Relaxed surfaces of Y4ThN4 (R-3m)

Miller indices refer to the conventional cell with roughly a = 3.5 Å, c = 42.6 Å. A slab's termination, or an adsorbate's site, needn't be the most stable one. Unless it was free, the lattice is the bulk crystal's, which may come from another functional.

A (0001) slab (4 N, 1 Th and 4 Y atoms), relaxed in r2SCAN:
9
Lattice="3.5222 0 0 -1.7611 3.0503 0 0 0 26.8815" pbc="T T F"
Y 0 0 7.794
N 0 2.034 9.053
Y 1.761 1.017 10.514
N 0 0 11.939
Th 0 2.034 13.441
N 1.761 1.017 14.942
Y 0 0 16.367
N 0 2.034 17.829
Y 1.761 1.017 19.088

A (1 0 -1 10) slab (20 N, 5 Th and 20 Y atoms), relaxed in r2SCAN:
45
Lattice="3.5222 0 0 0 17.7718 0 0 0 25.8555" pbc="T T F"
Y 0 7.452 7.85
Th 0 14.207 7.933
Y 0 0.055 8.043
N 1.761 1.833 8.02
Y 0 3.368 8.017
N 1.761 8.932 8.042
N 1.761 12.488 8.025
N 1.761 16.003 8.037
Y 0 10.75 8.119
N 0 0.092 10.309
N 0 3.623 10.337
N 0 14.209 10.32
Y 1.761 9.045 10.407
N 0 10.716 10.445
Y 1.761 1.802 10.455
Y 1.761 5.198 10.484
Y 1.761 12.457 10.478
Th 1.761 16.034 10.497
N 1.761 1.88 12.842
Th 0 0 12.928
Y 0 3.551 12.908
N 1.761 5.351 12.874
Y 0 10.829 12.854
Y 0 14.221 12.947
Y 0 6.943 13.001
N 1.761 12.421 12.982
N 1.761 15.892 13.014
Th 1.761 1.738 15.358
Y 1.761 5.315 15.378
N 0 7.056 15.411
Y 1.761 8.726 15.448
Y 1.761 12.574 15.371
Y 1.761 15.97 15.4
N 0 3.563 15.535
N 0 14.149 15.519
N 0 17.68 15.546
Y 0 7.022 17.736
N 1.761 1.769 17.819
N 1.761 5.284 17.83
N 1.761 8.84 17.813
Y 0 14.404 17.838
N 1.761 15.939 17.835
Y 0 17.716 17.812
Th 0 3.564 17.923
Y 0 10.32 18.006

A (10-17) slab (16 N, 4 Th and 16 Y atoms), relaxed in r2SCAN:
36
Lattice="3.5222 0 0 -1.7611 16.2207 0 0 0 26.211" pbc="T T F"
Y 0 8.254 7.878
N 1.761 9.657 8.295
Y 0 11.394 8.674
N 1.761 13.111 8.84
Th 0 14.818 8.989
N 0 0.343 9.335
Y 1.761 2.135 9.63
N 0 3.856 9.9
Y 1.761 5.382 10.036
Y 1.761 9.325 10.658
N 0 10.986 10.974
Y 1.761 12.703 11.248
N 0 14.433 11.344
Th 0 0.006 11.785
N 1.761 1.829 11.884
Y 0 3.489 12.274
N 1.761 5.284 12.489
Y 0 6.815 12.84
Y 0 10.744 13.371
N 1.761 12.276 13.722
Y 0 14.07 13.936
N 1.761 15.73 14.327
Th 1.761 1.332 14.426
N 0 3.127 14.867
Y 1.761 4.856 14.963
N 0 6.574 15.237
Y 1.761 8.234 15.553
Y 1.761 12.177 16.175
N 0 13.704 16.311
Y 1.761 15.425 16.581
N 1.761 0.996 16.876
Th 0 2.741 17.222
N 1.761 4.448 17.371
Y 0 6.166 17.537
N 1.761 7.902 17.916
Y 0 9.306 18.333

A (1 0 -1 31) slab (32 N, 8 Th and 32 Y atoms), relaxed in r2SCAN with the first 33 atoms held:
72
Lattice="3.5222 0 0 -1.7611 34.7272 0 0 0 28.4825" pbc="T T F"
N 1.761 19.978 11.961
Th 0 9.809 12.148
N 0 34.368 12.334
N 0 14.152 12.446
Y 1.761 3.978 12.644
Y 1.761 24.17 12.585
Y 0 18.409 12.931
Y 1.761 32.944 12.991
N 1.761 8.235 13.13
N 0 22.746 13.242
Th 1.761 12.578 13.428
N 0 2.41 13.614
N 1.761 16.921 13.726
Y 0 6.747 13.925
Y 0 26.939 13.865
Y 1.761 21.177 14.211
Y 1.761 0.986 14.271
N 0 11.003 14.41
N 1.761 25.515 14.522
Th 0 15.347 14.708
N 1.761 5.178 14.894
N 0 19.69 15.006
Y 1.761 29.708 15.145
Y 1.761 9.516 15.205
Y 0 23.946 15.492
Y 0 3.754 15.551
N 1.761 13.772 15.691
N 0 28.283 15.802
Th 1.761 18.115 15.988
N 0 7.947 16.175
N 1.761 22.458 16.286
Y 0 32.476 16.426
Y 0 12.284 16.485
Y 0 7.148 7.942
N 1.761 5.739 8.731
Y 0 15.815 8.796
Y 1.761 10.032 9.121
N 1.761 14.587 9.552
Th 0 4.163 9.659
N 0 8.574 9.829
Y 1.761 18.647 9.997
Y 0 12.971 10.388
N 1.761 2.668 10.575
N 0 17.222 10.683
Th 1.761 7.04 10.901
N 1.761 11.4 11.101
Y 0 21.405 11.313
Y 0 1.238 11.479
N 0 5.38 11.747
Y 1.761 15.679 11.675
Y 0 29.851 11.726
N 1.761 31.034 11.987
N 1.761 31.976 15.216
N 0 34.678 16.4
Y 1.761 26.689 16.692
Y 1.761 6.508 16.842
N 0 16.571 16.987
Th 0 20.857 17.23
Y 0 0.812 17.366
N 1.761 10.721 17.437
N 0 25.241 17.566
Y 1.761 15.032 17.744
Y 0 9.293 18.118
N 1.761 19.342 18.362
Th 1.761 23.717 18.428
N 0 13.487 18.733
Y 0 17.748 19.059
Y 1.761 12.053 19.417
N 0 22.114 19.41
N 1.761 16.118 19.869
Y 1.761 20.758 20.205
Y 0 14.889 20.618

A (1 0 -1 31) slab (48 N, 12 Th and 48 Y atoms), relaxed in r2SCAN with the first 33 atoms held:
108
Lattice="3.5222 0 0 -1.7611 34.7272 0 0 0 33.6037" pbc="T T F"
N 1.761 25.515 14.522
Th 0 15.347 14.708
N 1.761 5.178 14.894
N 0 19.69 15.006
Y 1.761 29.708 15.145
Y 1.761 9.516 15.205
Y 0 23.946 15.492
Y 0 3.754 15.551
N 1.761 13.772 15.691
N 0 28.283 15.802
Th 1.761 18.115 15.988
N 0 7.947 16.175
N 1.761 22.458 16.286
Y 0 32.476 16.426
Y 0 12.284 16.485
Y 1.761 6.523 16.832
Y 1.761 26.715 16.772
N 0 16.541 16.971
N 1.761 31.052 17.083
Th 0 20.884 17.269
N 1.761 10.716 17.455
N 0 25.227 17.567
Y 0 0.518 17.706
Y 1.761 15.053 17.765
Y 0 9.292 18.112
Y 0 29.483 18.052
N 1.761 19.309 18.251
N 0 33.821 18.363
Th 1.761 23.653 18.549
N 0 13.484 18.735
N 1.761 27.996 18.847
Y 1.761 3.286 18.986
Y 0 17.822 19.046
Y 0 7.162 7.951
N 1.761 5.753 8.751
Y 0 15.827 8.805
Y 1.761 10.04 9.106
N 1.761 14.597 9.555
Th 0 4.2 9.685
N 0 8.589 9.812
Y 1.761 18.657 9.99
Y 0 12.978 10.381
N 1.761 2.734 10.606
N 0 17.222 10.694
Th 1.761 7.058 10.916
N 1.761 11.405 11.082
Y 0 21.424 11.279
Y 0 1.275 11.504
N 1.761 31.132 11.632
Y 1.761 15.689 11.683
Y 0 29.937 11.693
N 0 5.391 11.782
N 1.761 19.979 11.979
Th 0 9.818 12.114
N 0 14.131 12.442
N 0 34.527 12.384
Y 1.761 24.186 12.571
Y 1.761 3.981 12.708
Y 1.761 32.915 12.802
Y 0 18.447 12.909
N 1.761 8.253 13.17
N 0 22.756 13.253
Th 1.761 12.563 13.419
N 0 2.403 13.572
N 1.761 16.931 13.766
Y 0 6.75 13.92
Y 0 26.947 13.883
Y 1.761 21.192 14.182
Y 1.761 0.94 14.33
N 0 10.996 14.407
Y 1.761 32.268 19.342
Y 1.761 12.142 19.459
N 0 22.088 19.5
N 0 1.875 19.738
Th 0 26.438 19.821
N 1.761 16.313 19.994
N 0 30.765 20.084
Y 0 6.074 20.238
N 0 8.398 20.319
Y 1.761 20.582 20.352
Y 1.761 0.309 20.577
Y 0 14.917 20.631
N 1.761 24.851 20.768
N 1.761 4.581 20.865
Th 1.761 29.225 21.118
N 0 19.03 21.286
Y 1.761 9.015 21.484
N 1.761 33.616 21.508
N 1.761 11.21 21.623
Y 0 23.34 21.619
Y 0 3.053 21.792
Y 1.761 17.615 21.981
N 0 27.653 22.097
Th 0 31.939 22.359
N 1.761 21.812 22.548
Y 0 12.097 22.573
N 1.761 1.581 22.682
Y 1.761 26.11 22.851
Y 0 20.376 23.263
N 1.761 30.43 23.486
Th 0 0.103 23.582
N 0 24.574 23.838
Y 0 28.834 24.169
Y 1.761 23.138 24.54
N 0 33.229 24.494
N 1.761 27.199 24.977
Y 1.761 31.828 25.324
Y 0 25.973 25.725

A (1 1 -2 30) slab (40 N, 10 Th and 40 Y atoms), relaxed in r2SCAN with the first 45 atoms held:
90
Lattice="6.1007 0 0 2.0336 22.8606 0 0 0 29.0139" pbc="T T F"
Y 7.117 14.24 12.221
N 6.101 2.877 12.302
N 4.067 21.185 12.325
Y 1.017 0.662 12.388
Th 5.084 5.223 12.375
N 4.067 7.57 12.448
Y 3.05 9.785 12.362
N 2.034 12.122 12.424
Y 5.084 19.067 12.528
Y 4.067 12.884 13.344
N 3.05 1.52 13.424
N 7.117 19.828 13.448
Th 2.034 3.867 13.498
Y 6.101 8.428 13.484
N 5.084 10.766 13.547
Y 6.101 22.166 13.511
N 1.017 6.213 13.571
Y 2.034 17.71 13.651
N 6.101 0.163 14.547
Y 7.117 11.527 14.467
Th 5.084 2.51 14.62
Y 3.05 7.071 14.607
N 4.067 18.471 14.571
Y 3.05 20.809 14.634
N 4.067 4.856 14.694
N 2.034 9.409 14.67
Y 5.084 16.353 14.774
Y 4.067 10.17 15.59
Th 2.034 1.153 15.743
Y 6.101 5.714 15.73
N 7.117 17.115 15.694
N 5.084 21.667 15.67
N 1.017 3.5 15.816
N 5.084 8.052 15.793
Y 6.101 19.452 15.756
Y 2.034 14.997 15.897
Y 1.017 8.813 16.712
N 4.067 15.758 16.817
N 2.034 20.31 16.793
N 4.067 2.143 16.939
Y 3.05 4.358 16.853
N 2.034 6.695 16.916
Y 3.05 18.096 16.879
Th 7.117 22.657 16.866
Y 5.084 13.64 17.02
Y 3.076 1.811 8.048
Y 1.282 6.024 8.02
N 2.256 3.835 8.152
N 6.565 8.126 8.172
Th 2.123 9.32 8.889
N 4.974 2.349 9.131
N 3.032 6.982 9.103
Y 6.039 0.329 9.161
Y 4.07 4.657 9.182
N 1.996 1.064 10.016
N 6.174 5.595 9.951
Th 5.144 7.973 9.977
Y 1.001 3.36 10.101
N 4.038 10.181 10.248
Y 3.109 12.573 10.247
Y 5.05 21.795 10.238
N 2.405 14.59 10.606
Y 4.136 15.611 11.031
N 1.078 8.953 11.106
N 3.074 4.24 11.227
Y 6.019 11.154 11.231
N 7.095 22.541 11.177
Y 4.069 1.987 11.302
Th 2.058 6.598 11.326
N 5.059 13.359 11.386
Y 2.039 20.395 11.38
N 6.997 14.312 17.733
Y 6.108 3.011 17.945
Y 4.051 7.488 17.856
Y 6.007 16.675 17.896
N 5.157 18.939 17.889
N 5.085 5.332 18.038
N 1.007 0.717 18.119
Th 4.052 21.219 18.086
Y 1.812 12.393 18.194
Y 1.022 6.121 18.976
N 6.163 22.24 19.044
Y 3.108 1.665 19.067
N 2.038 3.916 19.19
Th 7.021 19.874 19.23
N 2.634 21.009 19.875
Y 4.077 4.737 20.036
Y 5.998 0.245 20.129
N 5.121 2.656 20.096
Y 0.834 3.406 21.08

A (1 1 -2 30) slab (40 N, 10 Th and 40 Y atoms), relaxed in r2SCAN with the first 45 atoms held:
90
Lattice="6.1007 0 0 2.0336 22.8606 0 0 0 28.7871" pbc="T T F"
Y 4.067 18.31 11.994
N 5.084 2.394 12.098
N 3.05 6.947 12.075
Th 2.034 9.293 12.148
Y 6.101 13.855 12.135
Y 4.067 4.732 12.161
N 7.117 11.64 12.221
N 5.084 16.192 12.197
Y 6.101 0.276 12.302
Y 7.117 16.954 13.117
N 2.034 1.038 13.221
N 6.101 5.59 13.198
Y 1.017 3.375 13.284
Th 5.084 7.937 13.271
N 4.067 10.283 13.344
Y 3.05 12.498 13.258
N 2.034 14.836 13.32
Y 5.084 21.78 13.424
Y 4.067 15.597 14.24
N 3.05 4.233 14.32
N 7.117 22.542 14.344
Y 4.067 2.019 14.407
Th 2.034 6.58 14.394
Y 6.101 11.141 14.38
N 5.084 13.479 14.443
N 1.017 8.927 14.467
Y 2.034 20.424 14.547
N 6.101 2.877 15.443
Y 7.117 14.24 15.363
Y 1.017 0.662 15.53
Th 5.084 5.223 15.516
Y 3.05 9.785 15.503
N 4.067 21.185 15.467
N 4.067 7.57 15.59
N 2.034 12.122 15.566
Y 5.084 19.067 15.67
Y 4.067 12.884 16.486
N 3.05 1.52 16.566
Th 2.034 3.867 16.639
Y 6.101 8.428 16.626
N 7.117 19.828 16.59
N 1.017 6.213 16.712
N 5.084 10.766 16.689
Y 6.101 22.166 16.652
Y 2.034 17.71 16.793
Y 6.254 5.683 7.921
Th 5.269 13.514 8.742
N 1.953 6.43 8.9
Y 1.021 8.882 8.856
Y 3.021 4.361 8.974
N 6.272 11.169 9.067
N 4.44 15.419 9.1
N 5.064 5.153 9.81
Y 3.949 7.433 9.922
N 2.873 9.609 9.916
Th 2.082 12.017 9.935
Y 6.09 2.965 10.037
N 7.094 14.208 10.012
Y 6.082 16.645 9.968
N 5.453 18.698 10.397
N 6.091 8.354 10.849
Y 7.21 19.667 10.81
N 4.169 13.012 10.914
Y 3.065 15.287 10.855
N 2.024 3.757 10.972
Th 5.043 10.632 11.008
Y 0.99 6.087 11.061
Y 3.064 1.601 11.163
N 2.038 17.48 11.193
Y 7.097 11.555 17.627
Y 3.061 20.832 17.604
N 0.147 0.242 17.692
Y 3.06 7.08 17.708
N 4.084 18.6 17.655
Th 5.177 2.484 17.794
N 2.027 9.404 17.82
N 4.047 4.793 17.906
Y 5.062 16.356 17.993
N 6.742 17.463 18.46
N 4.898 21.697 18.598
Y 5.908 19.466 18.721
N 1.102 3.472 18.835
Y 6.142 5.723 18.83
Y 4.066 10.188 18.755
Th 2.051 0.913 18.868
N 5.083 7.994 18.964
Y 1.038 8.781 19.815
Y 2.891 4.423 19.887
N 2.082 6.678 19.866
Y 3.903 7.493 20.847

A (11-29) slab (28 N, 7 Th and 28 Y atoms), relaxed in r2SCAN:
63
Lattice="6.1007 0 0 -1.0168 15.5038 0 0 0 26.8904" pbc="T T F"
Y 1.274 0.899 7.948
Y 0.279 7.154 8.322
N 3.356 11.723 8.31
Th 5.118 12.95 8.339
Y 4.838 3.287 8.474
N 3.008 2.139 8.608
N 2.065 8.157 8.975
N 0.967 14.576 9.034
Y 3.902 9.722 9.15
Y 4.039 0.296 9.536
N -0.113 11.242 9.673
N 0.02 1.75 9.816
Y 3.159 6.537 9.952
Th 2.021 12.499 9.99
N 5.185 7.729 10.201
Y 1.99 2.941 10.41
N 4.135 13.821 10.411
Y 1.021 9.15 10.819
Y -0.013 15.217 11.118
N 3.043 10.423 11.203
N 3.091 1.092 11.607
Y 0.045 5.981 11.563
Th 5.066 11.89 11.788
Y 5.091 2.311 12.001
N 2.054 7.158 12.035
N 1.002 13.317 12.262
Y 4.079 8.558 12.513
Y 3.025 14.64 12.776
N 0.01 9.861 12.912
N -0.031 0.526 13.249
Y 3.067 5.396 13.242
Th 2.034 11.303 13.445
Y 2.017 1.706 13.648
N 5.115 6.576 13.641
N 4.057 12.745 13.978
Y 1.042 7.966 14.114
Y -0.011 14.047 14.377
N 3.066 9.289 14.628
Y -0.007 4.79 14.889
N 2.014 15.447 14.855
Th 5.102 10.716 15.103
Y 5.038 1.12 15.327
N 1.993 6.01 15.283
N 1.024 12.183 15.688
Y 4.08 7.389 15.773
Y 3.046 13.456 16.071
Y 3.094 4.16 16.48
N -0.068 8.784 16.48
N 4.983 14.877 16.689
Y 1.925 0.565 16.938
Th 2.046 10.106 16.9
N 5.064 5.352 17.074
N 4.18 11.363 17.217
Y 1.045 6.806 17.354
Y 0.166 12.883 17.741
N 3.1 8.029 17.856
N 2.003 14.449 17.915
N 2.076 4.962 18.282
Y 0.246 3.815 18.416
Th 5.05 9.656 18.552
N 0.712 10.883 18.581
Y 3.788 15.452 18.569
Y 3.81 6.203 18.943

A (1 0 -1 28) slab (32 N, 8 Th and 32 Y atoms), relaxed in r2SCAN with the first 41 atoms held:
72
Lattice="3.5222 0 0 0 31.9842 0 0 0 30.2778" pbc="T T F"
N 0 2.212 12.138
Y 0 18.226 12.096
Th 1.761 12.38 12.359
Y 0 6.534 12.622
N 0 22.547 12.58
Y 1.761 0.763 12.737
N 1.761 16.708 12.83
N 0 10.767 13.277
Y 0 26.712 13.37
N 1.761 4.928 13.528
Y 1.761 20.941 13.486
Th 0 15.095 13.749
Y 1.761 9.249 14.012
N 1.761 25.263 13.97
Y 0 3.478 14.127
N 0 19.423 14.22
N 1.761 13.482 14.667
Y 1.761 29.427 14.761
N 0 7.643 14.918
Y 0 23.656 14.876
Th 1.761 17.81 15.139
Y 0 11.964 15.402
N 0 27.978 15.36
Y 1.761 6.194 15.517
N 1.761 22.138 15.61
N 0 16.198 16.057
Y 0 0.158 16.151
N 1.761 10.358 16.308
Y 1.761 26.371 16.266
Th 0 20.525 16.529
Y 1.761 14.679 16.792
N 1.761 30.693 16.75
Y 0 8.909 16.907
N 0 24.853 17.001
N 1.761 18.913 17.448
Y 1.761 2.873 17.541
N 0 13.073 17.698
Y 0 29.087 17.656
Th 1.761 23.241 17.919
N 0 1.424 18.14
Y 0 17.395 18.182
Y 0 15.757 7.869
N 1.761 14.449 8.551
Y 1.761 18.554 9.163
Y 0 12.853 9.385
Th 1.761 6.712 9.703
N 0 17.089 9.8
N 1.761 11.33 10.166
N 0 5.283 10.544
Y 0 21.261 10.589
Y 1.761 15.537 10.724
Th 0 9.672 10.895
N 1.761 19.819 11.208
Y 1.761 3.822 11.374
N 0 13.959 11.411
N 1.761 8.004 11.756
Y 1.761 23.997 11.965
Y 1.761 11.626 18.304
N 1.761 27.337 18.362
N 0 21.692 18.868
N 1.761 15.804 19.082
Y 1.761 31.668 19.073
Th 0 26.033 19.303
N 0 30.44 19.309
Y 1.761 20.104 19.557
Y 0 14.366 19.696
N 1.761 24.43 20.068
N 0 18.558 20.477
Y 0 22.794 20.876
Y 1.761 17.1 21.121
N 1.761 21.252 21.705
Y 0 19.902 22.404

A (1 0 -1 34) slab (36 N, 9 Th and 36 Y atoms), relaxed in r2SCAN with the first 41 atoms held:
81
Lattice="3.5222 0 0 0 37.5177 0 0 0 29.4043" pbc="T T F"
Y 1.761 1.767 12.114
N 0 20.545 12.07
N 1.761 6.038 12.454
Th 1.761 10.389 12.603
Y 0 24.756 12.55
Y 0 33.539 12.657
N 1.761 14.739 12.753
N 0 0.233 13.136
Y 1.761 19.01 13.093
Y 0 4.578 13.299
N 1.761 23.355 13.255
N 0 8.849 13.639
Y 1.761 27.567 13.735
Th 0 13.199 13.788
Y 1.761 36.35 13.842
N 0 17.55 13.938
N 1.761 3.043 14.322
Y 0 21.821 14.278
N 0 26.166 14.441
Y 1.761 7.389 14.484
N 1.761 11.659 14.824
Y 0 30.377 14.92
Y 0 1.643 15.027
Th 1.761 16.01 14.974
N 1.761 20.361 15.123
N 0 5.854 15.507
Y 1.761 24.631 15.463
N 1.761 28.977 15.626
Y 0 10.2 15.669
N 0 14.47 16.009
Y 1.761 33.188 16.106
Y 1.761 4.453 16.212
Th 0 18.821 16.159
N 0 23.172 16.308
Y 0 27.442 16.648
N 1.761 8.665 16.692
N 0 31.787 16.811
Y 1.761 13.01 16.854
N 1.761 17.281 17.194
Th 1.761 21.632 17.344
Y 0 35.999 17.291
Y 0 13.457 7.862
Y 1.761 7.61 8.48
N 1.761 12.254 8.657
Y 1.761 16.332 8.956
N 0 6.28 9.299
Y 0 10.656 9.523
N 0 14.924 9.696
Y 0 19.139 10.163
Th 1.761 4.73 10.347
N 1.761 9.093 10.28
Y 1.761 13.42 10.738
N 1.761 17.73 10.897
N 0 3.198 11.253
Y 1.761 21.944 11.352
Th 0 7.605 11.452
N 0 11.904 11.558
Y 1.761 30.353 11.778
Y 0 16.219 11.884
N 1.761 34.686 12.581
N 0 31.215 12.709
Y 0 7.255 17.394
N 1.761 34.862 17.358
N 1.761 26.077 17.592
Y 1.761 30.253 17.725
N 0 11.476 17.857
Y 0 15.777 18.021
N 0 20.077 18.438
Th 0 24.445 18.493
Y 1.761 10.076 18.581
N 0 28.82 18.674
N 1.761 14.278 19.058
Y 1.761 18.531 19.213
N 1.761 22.948 19.617
Th 1.761 27.366 19.638
Y 0 12.874 19.796
N 0 16.951 20.105
Y 0 21.514 20.373
N 0 25.819 20.614
Y 1.761 15.744 20.899
Y 1.761 24.437 21.453

A (1 0 -1 28) slab (32 N, 8 Th and 32 Y atoms), relaxed in r2SCAN with the first 41 atoms held:
72
Lattice="3.5222 0 0 0 31.9842 0 0 0 30.2778" pbc="T T F"
N 0 2.212 12.138
Y 0 18.226 12.096
Th 1.761 12.38 12.359
Y 0 6.534 12.622
N 0 22.547 12.58
Y 1.761 0.763 12.737
N 1.761 16.708 12.83
N 0 10.767 13.277
Y 0 26.712 13.37
N 1.761 4.928 13.528
Y 1.761 20.941 13.486
Th 0 15.095 13.749
Y 1.761 9.249 14.012
N 1.761 25.263 13.97
Y 0 3.478 14.127
N 0 19.423 14.22
N 1.761 13.482 14.667
Y 1.761 29.427 14.761
N 0 7.643 14.918
Y 0 23.656 14.876
Th 1.761 17.81 15.139
Y 0 11.964 15.402
N 0 27.978 15.36
Y 1.761 6.194 15.517
N 1.761 22.138 15.61
N 0 16.198 16.057
Y 0 0.158 16.151
N 1.761 10.358 16.308
Y 1.761 26.371 16.266
Th 0 20.525 16.529
Y 1.761 14.679 16.792
N 1.761 30.693 16.75
Y 0 8.909 16.907
N 0 24.853 17.001
N 1.761 18.913 17.448
Y 1.761 2.873 17.541
N 0 13.073 17.698
Y 0 29.087 17.656
Th 1.761 23.241 17.919
N 0 1.424 18.14
Y 0 17.395 18.182
Y 0 15.707 7.875
N 1.761 14.397 8.561
Y 1.761 18.527 9.164
Y 0 12.797 9.407
N 0 17.06 9.794
N 1.761 11.227 10.152
Y 0 21.257 10.574
Y 1.761 15.519 10.725
Th 0 9.641 11.034
N 1.761 19.813 11.198
N 0 13.941 11.418
N 1.761 8.05 11.861
Y 1.761 23.99 11.973
Y 1.761 11.62 18.293
N 1.761 27.632 18.511
N 0 21.656 18.85
Y 1.761 31.763 18.924
N 1.761 15.793 19.068
Th 0 25.929 19.284
Y 1.761 20.089 19.554
Y 0 14.349 19.69
N 0 30.298 19.782
N 1.761 24.383 20.341
N 0 18.513 20.475
Th 1.761 28.778 20.626
Y 0 22.754 20.972
Y 1.761 17.054 21.103
N 0 27.122 21.476
N 1.761 21.098 21.721
Y 1.761 25.702 22.247
Y 0 19.837 22.418

A (1 0 -1 37) slab (40 N, 10 Th and 40 Y atoms), relaxed in r2SCAN with the first 44 atoms held:
90
Lattice="3.5222 0 0 -1.7611 40.3459 0 0 0 29.4735" pbc="T T F"
N 0 13.412 12.003
Y 0 17.69 12.218
N 0 22.038 12.253
Y 0 35.044 12.457
Y 0 26.262 12.609
Y 1.761 3.271 12.848
N 0 39.268 12.813
N 1.761 7.549 13.062
Th 1.761 11.903 13.084
N 1.761 16.256 13.105
Y 1.761 20.534 13.32
N 1.761 24.883 13.355
Y 1.761 37.889 13.559
Y 1.761 29.107 13.711
N 0 1.767 13.915
Y 0 6.115 13.95
N 0 10.394 14.164
Th 0 14.747 14.186
N 0 19.1 14.207
Y 0 23.379 14.422
N 0 27.727 14.457
Y 1.761 0.387 14.661
Y 0 31.951 14.813
N 1.761 4.611 15.017
Y 1.761 8.959 15.052
N 1.761 13.238 15.266
Th 1.761 17.591 15.288
N 1.761 21.945 15.309
Y 1.761 26.223 15.524
N 1.761 30.571 15.559
Y 0 3.232 15.763
Y 1.761 34.795 15.915
N 0 7.455 16.119
Y 0 11.804 16.154
N 0 16.082 16.368
Th 0 20.436 16.39
N 0 24.789 16.411
Y 0 29.067 16.626
N 0 33.416 16.661
Y 1.761 6.076 16.865
Y 0 37.64 17.017
N 1.761 10.3 17.221
Y 1.761 14.648 17.256
N 1.761 18.927 17.47
Y 0 6.127 7.952
Y 0 14.841 8.253
N 1.761 4.771 8.835
Y 1.761 9.083 8.928
N 1.761 13.659 9.083
Y 1.761 17.739 9.275
N 0 7.674 9.733
Th 0 3.257 9.857
Y 0 12.102 10.017
N 0 16.357 10.049
Y 0 20.571 10.397
N 1.761 10.582 10.832
N 1.761 1.833 10.865
Th 1.761 6.213 10.912
Y 1.761 14.889 11.133
N 1.761 19.187 11.169
Y 1.761 23.417 11.492
Y 1.761 31.84 11.674
Y 0 0.423 11.852
N 0 4.608 11.864
Th 0 9.061 11.944
N 1.761 36.198 12.378
N 0 32.739 12.573
N 0 39.945 16.901
N 1.761 36.486 17.096
Th 1.761 23.277 17.529
N 1.761 27.731 17.61
Y 1.761 31.915 17.622
Y 0 0.498 17.8
Y 0 8.921 17.982
N 0 13.151 18.305
Y 0 17.449 18.341
N 0 21.756 18.642
Th 0 26.125 18.562
N 0 30.505 18.608
Y 1.761 11.767 19.076
N 1.761 15.982 19.425
Y 1.761 20.236 19.457
Th 1.761 29.081 19.616
N 1.761 24.664 19.741
Y 0 14.599 20.198
N 0 18.679 20.39
Y 0 23.255 20.546
N 0 27.567 20.638
Y 1.761 17.497 21.221
Y 1.761 26.211 21.522

A (0 1 -1 38) slab (40 N, 10 Th and 40 Y atoms), relaxed in r2SCAN with the first 45 atoms held:
90
Lattice="3.5222 0 0 0 41.2956 0 0 0 29.0278" pbc="T T F"
N 1.761 12.352 12.019
Y 0 33.037 12.117
N 0 20.029 12.205
Y 1.761 40.661 12.161
Th 0 7.047 12.361
N 0 35.361 12.516
Y 1.761 14.73 12.56
Y 0 22.354 12.605
N 1.761 1.743 12.702
N 0 9.498 13.095
Y 1.761 30.183 13.193
Y 0 37.807 13.238
N 1.761 17.175 13.282
Th 1.761 4.193 13.437
Y 0 11.876 13.637
N 1.761 32.507 13.593
Y 1.761 19.5 13.681
N 0 40.184 13.779
N 1.761 6.644 14.172
Y 0 27.329 14.27
Y 1.761 34.953 14.314
N 0 14.321 14.358
Th 0 1.339 14.514
Y 1.761 9.022 14.713
N 0 29.653 14.669
Y 0 16.646 14.758
N 1.761 37.33 14.856
N 0 3.79 15.249
Y 1.761 24.475 15.347
N 1.761 11.467 15.435
Y 0 32.099 15.391
Th 1.761 39.781 15.591
N 1.761 26.799 15.746
Y 0 6.168 15.79
Y 1.761 13.792 15.834
N 0 34.476 15.932
N 1.761 0.936 16.325
Y 0 21.621 16.423
N 0 8.613 16.512
Y 1.761 29.245 16.468
Th 0 36.927 16.667
N 0 23.945 16.823
Y 1.761 3.314 16.867
Y 0 10.938 16.911
N 1.761 31.622 17.009
Y 0 3.356 7.867
Y 1.761 10.914 7.949
N 0 5.379 8.586
N 1.761 12.985 8.681
Y 1.761 0.352 8.857
Y 0 7.654 8.862
Th 1.761 15.92 9.158
N 1.761 2.668 9.258
N 0 10.384 9.398
Y 1.761 5.056 10.044
Y 0 38.755 9.952
N 1.761 17.955 10.058
Th 0 12.857 10.181
N 0 41.105 10.346
N 1.761 7.468 10.437
Y 1.761 20.114 10.401
N 0 15.286 10.799
Y 1.761 35.894 11.028
Y 0 2.19 11.096
Th 1.761 9.875 11.256
N 1.761 38.231 11.445
Y 0 17.569 11.606
N 0 4.573 11.746
Y 1.761 25.31 11.793
N 1.761 23.613 13.053
N 1.761 20.373 15.946
Y 1.761 18.646 17.187
N 0 39.42 17.283
Y 0 26.456 17.502
N 1.761 5.747 17.574
N 0 28.82 17.841
Th 1.761 33.993 17.842
Y 0 0.501 17.937
Y 1.761 8.085 17.999
N 0 2.882 18.683
N 1.761 36.514 18.671
Th 0 30.94 18.859
Y 1.761 38.974 18.957
Y 0 5.224 19.071
N 0 33.168 19.071
N 1.761 0.024 19.758
Y 1.761 2.345 20.178
Y 0 36.454 20.178
N 0 38.618 20.445
Y 0 40.662 21.161
